Computed properties of Mg3PBr3 (Pm-3m)

This crystal was built from Ca3PBr3 (Pm-3m; itself a constructed crystal) by replacing Ca by Mg.

How was it computed?
We optimised the atoms and lattice with plane-wave r2SCAN in our DFT code, keeping the symmetry. For comparison we relaxed it with the hybrid HSE06 (VASP) and PBEsol (VASP).

Computing times, on virtual CPUs of a shared AMD EPYC server
Method | k-points | One run
r2SCAN (our DFT code) | 5×5×5 | 14 s on 1 CPU
PBEsol (VASP) | 5×5×5 | not given
SCAN+rVV10 (VASP) | 5×5×5 | not given
DSH (our DFT code) | 3×3×3 | 23 s on 1 CPU
HSE06 (VASP) | 3×3×3 | not given
One run is the wall time to compute the 7-atom cell from scratch, at fixed geometry with those k-points, plus any analysis of its bands, orbitals and charges, which differs between methods. One run of DSH (our DFT code) leaves out the run for its permittivity. Semilocal runs correct the energies, forces and stresses of HSE06 (VASP) for a coarse k-mesh, and a single run's time leaves them out.

The formation energy's elemental references include the Br2 molecule and orthorhombic P. The HSE06 k-mesh is coarse, which can put its gap about 0.05 eV off.

What does the calculation predict?
Property | Method and value
Band gap (eV) | r2SCAN gives 2.06, HSE06 gives 2.28, PBEsol gives 1.44
Formation energy (eV/atom) | r2SCAN gives −1.363, HSE06 gives −1.247, PBEsol gives −1.210
Volume per atom (Å³) | r2SCAN gives 22.82, HSE06 gives 22.70, PBEsol gives 22.43
Mean static permittivity | r2SCAN gives 15.7, PBEsol gives 16.0
Bulk modulus (GPa) | HSE06 gives 51, PBEsol gives 50
Harmonic-mean electron mass (m_e) | r2SCAN gives 0.314, HSE06 gives 0.296, PBEsol gives 0.291

In r2SCAN the gap is indirect; the valence edge is mainly P p and Br p; the conduction edge is mainly Mg s. The hybrid DSH in our DFT code disagrees on the band gap, giving 2.91 eV.

What is known of its stability?
At 0 K, r2SCAN finds no imaginary vibration at the zone centre.

Where are the atoms?
data_Mg3PBr3
_symmetry_space_group_name_H-M 'Pm-3m'
_symmetry_Int_Tables_number 221
_cell_length_a 5.426
_cell_length_b 5.426
_cell_length_c 5.426
_cell_angle_alpha 90
_cell_angle_beta 90
_cell_angle_gamma 90
loop_
_atom_site_label
_atom_site_fract_x
_atom_site_fract_y
_atom_site_fract_z
P1 0.5 0.5 0.5
Mg1 0 0.5 0.5
Br1 0 0 0.5